Relaxed structures: amorphous Hf45Nb29La18Si8 oxide

A learned potential made each cell by melting and quenching, and DFT then relaxed it at 0 K.

A cell of the glass, with its volume free (Hf15La6Nb10O68Si2), relaxed in r2SCAN+rVV10:
101
Lattice="11.0473 0 0 0 11.0473 0 0 0 11.0473" pbc="T T T"
Si 6.936 10.095 0.001
O 5.095 3.363 0.126
O 7.727 1.941 0.16
O 1.357 7.51 0.343
O 8.871 7.701 0.347
O 2.382 4.924 0.842
O 3.685 1.382 0.952
Nb 3.46 3.332 1.042
O 7.952 4.438 1.004
O 6.283 8.921 0.985
O 8.084 10.509 1.077
La 9.823 1.056 1.379
Hf 6.043 1.787 1.358
Nb 1.077 9.315 1.427
O 3.53 9.618 1.379
O 10.331 9.387 1.505
Hf 2.893 6.702 1.699
O 4.683 5.597 1.79
O 10.677 5.076 1.902
O 7.248 6.69 1.997
O 1.232 0.094 2.07
Hf 8.261 8.599 2.101
O 4.879 3.004 2.583
Hf 8.77 5.436 2.603
O 7.67 1.985 2.711
Hf 5.027 9.533 2.698
O 5.759 0.339 2.812
O 2.352 3.078 2.817
O 1.631 8.274 2.839
O 4.141 7.643 3.139
O 10.936 2.265 3.292
O 2.065 5.763 3.38
Hf 5.743 6.314 3.367
O 9.342 7.324 3.444
Hf 0.631 4.33 3.526
Hf 1.565 1.223 3.645
O 6.58 8.46 3.666
O 9.002 9.793 3.696
O 7.347 5.238 4.107
O 9.8 4.529 4.234
Nb 6.994 1.446 4.417
Hf 3.869 3.235 4.353
O 4.622 5.1 4.614
O 3.243 1.314 4.712
O 4.542 9.747 4.727
La 2.608 7.455 5.012
Nb 9.439 8.58 5.02
O 5.519 2.289 5.104
O 0.815 0.141 5.17
O 1.434 3.304 5.24
O 7.066 10.942 5.449
O 8.181 2.458 5.452
O 0.263 8.292 5.74
Nb 5.953 8.952 5.687
Hf 8.552 4.887 5.774
O 0.729 5.64 5.893
O 5.315 7.206 5.932
O 7.85 8.595 6.059
O 9.331 6.663 6.215
O 9.729 10.3 6.165
La 10.382 1.868 6.274
O 3.655 3.572 6.572
O 2.63 9.755 6.55
Nb 0.854 9.997 6.702
O 6.81 4.443 6.752
Hf 4.949 5.27 6.849
O 3.032 6.026 6.771
La 4.274 0.755 6.861
Nb 1.873 4.431 6.887
O 9.411 3.802 7.204
O 5.968 9.828 7.337
Hf 10.967 6.8 7.462
Hf 8.119 10.255 7.51
Hf 7.493 2.827 7.849
O 0.568 0.306 7.915
O 8.626 1.096 7.851
O 5.874 1.789 7.93
O 1.036 2.871 7.925
O 1.297 8.17 8.224
O 9.557 8.793 8.17
O 1.149 5.411 8.419
O 4.824 5.216 8.742
O 7.133 7.001 9.087
O 2.978 0.858 9.172
O 9.947 6.362 9.179
Nb 1.264 1.64 9.422
O 3.943 9.293 9.376
O 7.614 3.93 9.524
Nb 8.681 7.75 9.556
O 7.62 9.707 9.623
Nb 2.525 8.183 9.765
O 0.071 0.806 10.495
La 5.853 5.696 10.641
O 1.809 9.816 10.61
O 1.957 2.868 10.7
La 0.358 5.01 10.662
O 3.677 7.012 10.71
O 9.947 3.206 10.805
Hf 3.697 10.825 10.773
O 5.745 0.164 10.93
Si 8.347 3.402 10.864

A cell of the glass, with its volume free (Hf15La6Nb10O70Si3), relaxed in r2SCAN+rVV10:
104
Lattice="11.0441 0 0 0 11.0441 0 0 0 11.0441" pbc="T T T"
O 1.907 0.582 0.279
O 9.469 1.186 0.336
O 5.139 8.24 0.53
O 2.953 3.654 0.556
La 6.83 1.883 1.021
O 10.961 7.19 0.957
O 9.085 9.553 1.027
Hf 1.436 2.448 1.119
O 0.013 4.038 1.126
O 4.595 0.654 1.229
O 2.426 8.626 1.323
O 6.24 5.417 1.466
O 2.463 6.014 1.475
La 0.532 9.857 1.517
O 8.648 3.502 1.781
O 8.294 7.357 1.882
O 5.057 3.091 2.038
Hf 4.226 5.044 2.082
Nb 8.116 5.481 2.101
Nb 0.706 5.944 2.146
O 0.065 1.626 2.379
Si 4.238 1.738 2.399
La 4.224 9.635 2.458
O 7.494 0.275 2.74
O 2.689 1.962 2.718
O 9.915 5.403 2.899
Hf 8.188 9.404 3.041
Nb 10.302 3.219 3.191
O 4.526 6.737 3.19
O 6.236 8.831 3.16
O 1.1 4.079 3.259
O 1.712 10.263 3.444
O 10.099 9.926 3.513
O 4.939 0.959 3.691
O 0.844 6.981 3.658
O 7.456 5.477 3.837
O 3.604 4.274 3.854
O 9.274 1.816 4.174
O 6.641 2.993 4.296
Hf 6.181 7.12 4.278
Hf 0.265 0.078 4.552
Hf 7.333 1.107 4.611
O 8.158 7.871 4.636
O 0.637 2.147 4.839
Nb 2.338 3.311 4.803
O 10.045 4.08 4.939
O 3.856 10.139 5.087
Si 4.367 0.603 5.241
La 2.313 8.324 5.202
O 7.764 10.25 5.165
La 9.95 6.482 5.288
O 3.282 1.778 5.565
O 5.756 5.584 5.7
Nb 6.894 4.021 5.82
O 5.753 0.799 6.049
O 5.768 8.151 5.964
O 0.83 9.824 6.032
Hf 10.02 2.503 6.226
O 2.029 4.414 6.196
O 10.161 0.494 6.274
O 8.021 2.23 6.406
O 0.749 6.918 6.56
Nb 7.531 8.933 6.583
O 8.487 4.882 6.739
O 3.474 7.11 6.808
O 9.39 8.83 6.992
O 5.842 3.431 7.133
O 7.469 7.102 7.408
Hf 5.328 6.566 7.47
O 0.378 2.516 7.62
Hf 2.06 6.015 7.738
Hf 10.659 10.192 7.692
O 6.734 9.831 8.033
La 6.585 1.538 8.299
O 4.024 5.114 8.298
Nb 8.451 5.638 8.58
O 1.459 10.735 8.575
O 9.157 0.34 8.658
Si 1.182 2.898 8.915
O 4.668 0.242 9.044
O 9.637 4.197 8.98
O 9.668 6.919 9.039
O 2.689 2.205 9.131
O 1.671 4.43 9.078
O 6.583 5.508 9.091
O 5.058 7.649 9.169
O 2.015 7.12 9.407
Nb 2.824 0.166 9.675
Nb 3.76 3.98 9.825
Hf 5.605 9.518 9.789
O 10.24 9.417 9.876
O 5.168 2.912 9.96
O 0.357 2.459 10.249
O 7.782 2.676 10.155
O 3.462 9.492 10.159
O 7.413 8.242 10.282
Nb 8.89 10.799 10.421
O 6.971 10.943 10.563
Hf 9.557 3.313 10.758
Hf 6.253 6.613 10.787
O 4.343 5.681 10.899
Hf 3.182 7.517 10.895
Hf 9.301 7.743 10.901
O 8.405 5.708 10.974

A cell of the glass, with its volume free (Hf15La6Nb10O70Si3), relaxed in r2SCAN+rVV10:
104
Lattice="11.2201 0 0 0 11.2201 0 0 0 11.2201" pbc="T T T"
O 4.02 3.52 0.049
Nb 7.05 10.114 0.138
O 0.174 4.046 0.165
Hf 0.414 1.989 0.319
O 8.629 2.67 0.386
O 7.454 8.185 0.361
Si 3.173 2.295 0.618
O 5.812 5.875 0.563
O 9.923 6.105 0.613
O 0.331 0.05 0.91
La 6.233 3.193 0.882
La 3.213 5.489 0.873
O 2.213 9.258 1.03
O 4.293 1.27 1.135
O 5.433 10.124 1.347
Hf 9.429 7.912 1.354
Hf 9.69 4.212 1.492
Nb 3.923 8.736 1.679
O 2.105 2.707 1.792
O 10.762 2.514 2.087
O 7.822 4.656 2.084
O 8.136 9.899 2.063
O 5.049 4.46 2.518
Hf 6.332 5.949 2.527
O 3.267 7.246 2.574
O 10.781 8.498 2.584
Hf 4.92 0.34 2.793
O 5.672 7.959 2.783
O 6.498 1.692 2.921
O 1.821 5.254 2.88
O 8.16 7.266 2.95
O 3.462 10.102 3.088
La 0.822 10.22 3.148
O 10.496 4.703 3.275
Hf 0.908 3.436 3.364
Nb 7.226 9.036 3.448
O 5.97 10.344 4.075
O 3.903 1.162 4.335
Nb 2.228 6.535 4.257
O 0.74 1.74 4.406
O 1.837 8.291 4.534
O 8.445 3.335 4.555
O 6.518 5.766 4.58
Nb 7.141 2.158 4.666
La 8.975 5.695 4.9
O 10.735 10.966 4.942
O 3.876 6.122 5.032
O 8.268 9.139 4.995
O 2.484 3.548 5.081
O 0.923 5.563 5.425
O 7.785 0.67 5.484
Si 5.406 6.296 5.62
La 4.004 9.927 5.641
O 5.679 2.889 5.68
Nb 3.861 2.385 5.787
O 5.54 7.916 5.832
Si 0.247 1.147 5.852
Hf 9.191 10.554 6.138
O 1.408 0.11 6.524
O 0.612 2.695 6.733
O 7.919 6.919 6.711
O 10.083 1.16 6.833
Nb 1.706 4.483 6.864
O 9.213 4.474 6.927
O 5.485 5.35 6.921
O 3.799 1.008 6.99
O 10.732 9.257 7.167
O 2.728 8.855 7.338
O 5.517 10.214 7.314
O 3.425 3.675 7.417
Hf 6.632 8.531 7.508
O 2.393 6.092 7.564
O 8.266 9.824 7.793
Nb 1.25 9.946 7.862
Hf 10.142 3.03 8.009
Hf 8.449 5.819 8.345
O 0.546 4.412 8.43
O 8.225 2.056 8.593
Nb 5.034 4.441 8.552
O 5.038 7.69 8.561
O 10.112 6.915 8.848
O 5.401 2.72 9.046
Hf 2.952 7.335 8.969
Hf 9.698 8.938 8.995
La 4.631 0.348 9.074
O 7.723 7.708 9.138
O 11.065 10.54 9.202
O 6.679 5.311 9.3
O 1.207 8.392 9.273
O 2.399 10.619 9.39
O 9.468 4.429 9.476
O 4.083 5.583 9.65
O 10.489 1.832 9.853
O 5.995 9.614 9.969
Hf 11.139 5.601 10.093
Nb 8.598 1.372 10.201
Hf 6.047 7.181 10.299
O 1.769 6.27 10.412
O 8.697 10.605 10.378
O 2.223 1.713 10.681
Hf 0.945 9.853 10.803
O 6.762 0.867 10.986
O 10.4 8.735 10.987
O 4.174 7.875 11.166

A cell of the glass, with its volume free (Hf15La6Nb8O65Si3), relaxed in r2SCAN+rVV10:
97
Lattice="10.9794 0 0 0 10.9794 0 0 0 10.9794" pbc="T T T"
O 2.736 8.466 0.103
O 7.262 5.027 0.331
O 4.798 5.621 0.251
Hf 4.665 0.981 0.373
Nb 0.274 4.804 0.413
O 4.957 9.843 0.36
Hf 7.504 3.089 0.564
O 9.496 3.977 0.938
O 3.379 2.505 0.96
O 6.305 7.559 0.979
O 0.184 9.689 1.021
O 8.519 9.717 1.005
O 10.906 6.385 1.148
Nb 2.036 9.696 1.277
O 6.315 0.619 1.529
O 8.861 1.544 1.735
O 0.787 3.63 1.902
La 8.5 6.334 1.88
Hf 6.492 9.42 1.868
O 3.219 0.122 2.226
Hf 9.809 10.772 2.212
Hf 4.933 6.484 2.262
O 6.832 2.971 2.518
O 3.321 5.045 2.538
O 4.722 8.495 2.697
Hf 9.959 2.995 2.78
O 0.187 1.169 2.997
O 6.469 5.659 3.023
O 2.064 8.926 2.968
La 2.307 2.541 3.11
O 7.666 8.24 3.091
Nb 7.046 1.227 3.391
O 9.264 4.772 3.518
O 5.834 10.48 3.666
O 8.38 10.712 3.669
O 10.571 9.591 3.828
Hf 3.908 9.921 3.852
Si 2.97 5.516 4.076
O 8.628 2.206 4.307
O 1.488 6.179 4.307
O 4.214 6.491 4.347
O 0.236 3.309 4.518
O 10.141 7.221 4.628
Hf 8.809 8.738 4.595
La 6.887 4.16 4.732
O 6.032 1.812 4.795
Hf 1.062 8.326 4.812
O 3.068 4.137 4.966
Hf 10.599 5.204 5.034
O 3.144 8.717 5.221
La 10.327 0.853 5.378
O 3.482 0.265 5.841
O 1.116 10.208 5.862
O 7.514 8.002 5.975
O 8.776 4.957 6.102
O 6.207 5.848 6.256
O 9.076 9.978 6.26
La 4.668 7.605 6.605
O 5.167 3.415 6.663
O 1.079 7.689 6.663
Si 2.39 10.485 6.846
O 0.355 4.993 6.913
Nb 3.507 4.138 6.987
O 5.784 9.767 6.966
La 5.314 1.14 7.214
O 2.088 2.93 7.2
Nb 7.798 6.175 7.232
O 3.259 5.897 7.382
Nb 7.559 9.414 7.397
O 7.514 0.551 7.549
O 10.1 2 7.519
O 9.45 7.161 7.659
O 3.14 9.414 7.896
O 1.737 0.469 8.029
Hf 0.411 3.374 8.146
Hf 0.279 6.756 8.145
O 6.987 7.765 8.363
O 7.253 5.245 8.718
Hf 9.015 0.869 8.815
O 3.849 3.747 8.995
O 8.515 9.816 9.095
O 4.63 0.294 9.395
O 10.931 4.926 9.442
O 4.829 7.829 9.412
Si 1.205 0.685 9.557
O 0.33 8.029 9.644
Nb 3.936 9.35 9.743
O 10.707 10.957 9.716
O 0.969 2.277 9.781
O 8.267 2.126 9.982
Hf 6.637 6.62 10.15
Hf 9.732 8.89 10.421
O 2.3 0.043 10.63
O 8.53 7.326 10.564
O 5.597 2.715 10.825
Nb 3.855 4.056 10.794
O 2.156 4.825 10.914

A cell of the glass, with its volume free (Hf15La6Nb10O68Si2), relaxed in r2SCAN+rVV10:
101
Lattice="11.0172 0 0 0 11.0172 0 0 0 11.0172" pbc="T T T"
Nb 10.808 2.696 0.028
Hf 10.978 7.83 0.075
Si 6.453 6.551 0.288
O 3.891 1.205 0.625
O 7.753 5.657 0.636
O 0.556 9.708 0.587
Hf 1.996 0.12 0.688
O 6.163 2.413 0.7
O 8.991 2.685 0.653
O 9.18 8.836 0.733
O 0.428 3.901 1.224
O 5.218 6.55 1.297
O 3.911 3.675 1.412
O 0.162 1.044 1.456
La 2.657 5.785 1.556
La 4.99 9.088 1.583
Nb 9.843 10.471 1.604
O 0.24 6.936 1.828
O 2.976 10.143 1.981
O 5.774 0.246 2.287
Nb 4.826 1.908 2.3
O 8.397 0.312 2.422
La 8.212 4.177 2.439
O 3.351 7.648 2.781
O 3.054 1.836 3.048
O 6.104 3.172 3.049
O 10.259 9.339 3.158
O 6.767 9.067 3.449
La 0.786 2.968 3.501
O 9.942 5.211 3.597
Hf 10.553 7.184 3.692
O 1.818 5.102 3.847
Hf 7.002 10.981 3.941
O 9.57 2.51 4.072
O 1.118 0.672 4.414
O 1.132 8.478 4.426
O 5.159 1.288 4.461
Nb 3.031 8.255 4.46
O 8.698 7.267 4.588
O 9.194 10.974 4.796
Hf 3.092 0.957 4.932
O 7.652 4.466 4.855
O 4.999 7.696 4.972
O 3.441 9.954 5.035
Hf 0.035 10.132 4.978
Hf 6.134 3.214 5.088
O 4.854 4.804 5.061
Si 9.147 1.52 5.253
Hf 7.008 8.152 5.254
O 7.534 1.651 5.482
O 2.634 2.896 5.522
O 0.067 6.501 5.609
Hf 9.349 5.19 5.657
O 2.823 6.887 5.79
O 6.811 10.035 5.81
O 0.054 3.888 5.892
Hf 1.699 5.085 5.854
Nb 4.726 6.196 6.245
O 10.099 1.455 6.6
O 6.488 6.604 6.64
O 10.256 9.171 6.602
O 5.488 2.809 6.914
O 1.196 10.68 6.919
O 3.565 0.808 7
O 3.359 4.913 7.23
O 9.034 6.472 7.238
O 9.067 3.889 7.3
Hf 3.534 2.829 7.415
La 6.245 0.474 7.65
Hf 10.649 7.474 7.743
Nb 10.737 3 7.818
O 0.934 5.83 7.843
O 1.554 3.115 7.964
O 4.573 9.6 7.951
Nb 2.681 10.051 8.007
O 4.258 6.978 8.103
O 1.844 8.324 8.118
Hf 10.352 10.775 8.062
O 8.44 10.88 8.279
O 7.087 8.73 8.461
Hf 2.508 6.3 8.92
O 10.736 1.48 9.108
La 8.294 5.182 9.125
Nb 5.433 8.112 9.126
O 4.359 2.391 9.227
O 7.493 2.478 9.233
O 10.25 9.148 9.238
O 10.414 3.897 9.585
O 6.075 6.19 9.727
O 10.008 6.751 9.654
O 2.309 10.704 9.652
Hf 8.197 9.538 9.988
O 2.963 4.729 10.158
O 6.606 10.92 10.2
O 4.247 8.624 10.398
O 1.766 7.046 10.62
O 1.717 2.142 10.746
Nb 3.447 2.931 10.737
Nb 7.473 1.558 10.763
O 9.061 0.194 10.898
O 6.782 8.18 10.959

A cell of the glass, with its volume free (Hf15La6Nb10O70Si3), relaxed in r2SCAN+rVV10:
104
Lattice="11.032 0 0 0 11.032 0 0 0 11.032" pbc="T T T"
Nb 1.062 2.46 0.093
O 10.96 3.994 0.108
O 4.868 4.236 0.058
O 1.776 8.871 0.063
O 4.868 9.146 0.093
O 7.584 9.114 0.426
La 4.982 1.833 0.53
O 2.964 0.373 0.61
O 7.039 6.367 0.615
Nb 6.939 4.509 0.809
O 2.333 4.873 0.855
Si 8.046 10.655 0.876
O 6.713 0.417 1.281
O 8.651 4.286 1.45
Hf 0.078 8.732 1.506
O 9.414 10.485 1.735
O 1.281 2.001 1.839
Hf 10.324 5.429 1.794
O 9.316 7.421 1.84
O 0.898 6.895 1.964
La 5.881 8.051 2.024
O 6.03 3.612 2.232
O 3.956 6.6 2.327
O 1.005 10.249 2.386
Hf 2.549 0.445 2.595
O 4.168 1.722 2.722
Nb 2.417 5.732 2.671
O 3.96 9.91 2.775
O 0.637 4.432 2.966
O 2.993 3.975 3.408
O 7.455 9.002 3.633
O 9.452 5.517 3.679
O 10.607 8.677 3.653
La 10.136 0.118 3.912
Hf 4.898 3.231 3.87
O 7.071 6.411 3.948
Hf 8.927 7.555 3.933
O 10.277 2.473 3.996
O 1.616 1.263 4.247
Nb 1.224 3.107 4.309
Si 4.12 9.342 4.252
O 5.133 8.081 4.396
O 1.854 6.423 4.495
O 7.952 1.016 4.579
O 7.029 3.738 4.776
Hf 9.131 3.919 4.842
O 2.693 8.975 4.902
O 4.784 4.944 5.071
Hf 0.846 8.088 5.15
O 5.202 1.947 5.435
O 4.797 10.241 5.422
Nb 6.469 5.552 5.455
Hf 6.646 9.098 5.572
O 10.29 6.977 5.678
O 2.454 3.326 5.773
O 8.629 8.704 5.797
O 0.399 10.151 5.814
O 10.97 3.826 5.886
Nb 6.989 1.505 6.04
O 8.386 5.253 6.39
O 8.551 2.732 6.626
O 6.823 7.223 6.56
O 6.961 10.817 6.79
La 2.03 5.387 6.925
Hf 3.504 8.882 6.902
O 3.981 6.856 7.039
O 1.588 7.91 7.07
Si 1.136 10.835 7.086
O 2.761 10.75 7.073
Hf 8.966 7.207 7.202
O 1.085 1.421 7.257
La 3.683 2.014 7.476
Hf 10.473 2.529 7.518
O 5.394 8.86 7.581
O 6.06 5.139 7.69
O 9.665 0.684 7.802
O 6.295 2.286 7.858
Hf 7.492 3.839 8.293
O 10.739 6.663 8.284
Nb 5.439 6.854 8.312
O 3.46 4.169 8.388
O 0.699 9.99 8.446
O 0.669 3.947 8.478
O 8.867 8.801 8.66
O 3.047 8.794 8.925
O 9.383 3.468 8.978
O 8.54 5.841 9.031
Hf 1.138 8.002 9.239
La 6.538 10.123 9.175
Nb 10.44 5.07 9.435
O 6.743 7.718 9.386
Hf 10 10.62 9.363
O 4.409 0.226 9.452
O 1.82 6.139 9.547
O 4.434 6.402 9.802
O 0.155 1.104 10.231
Nb 3.315 4.837 10.225
O 2.733 2.741 10.329
O 7.096 3.503 10.265
O 8.391 0.213 10.392
Hf 8.535 7.557 10.513
Nb 3.381 9.912 10.504
O 10.377 8.809 10.58
O 10.186 6.289 10.904
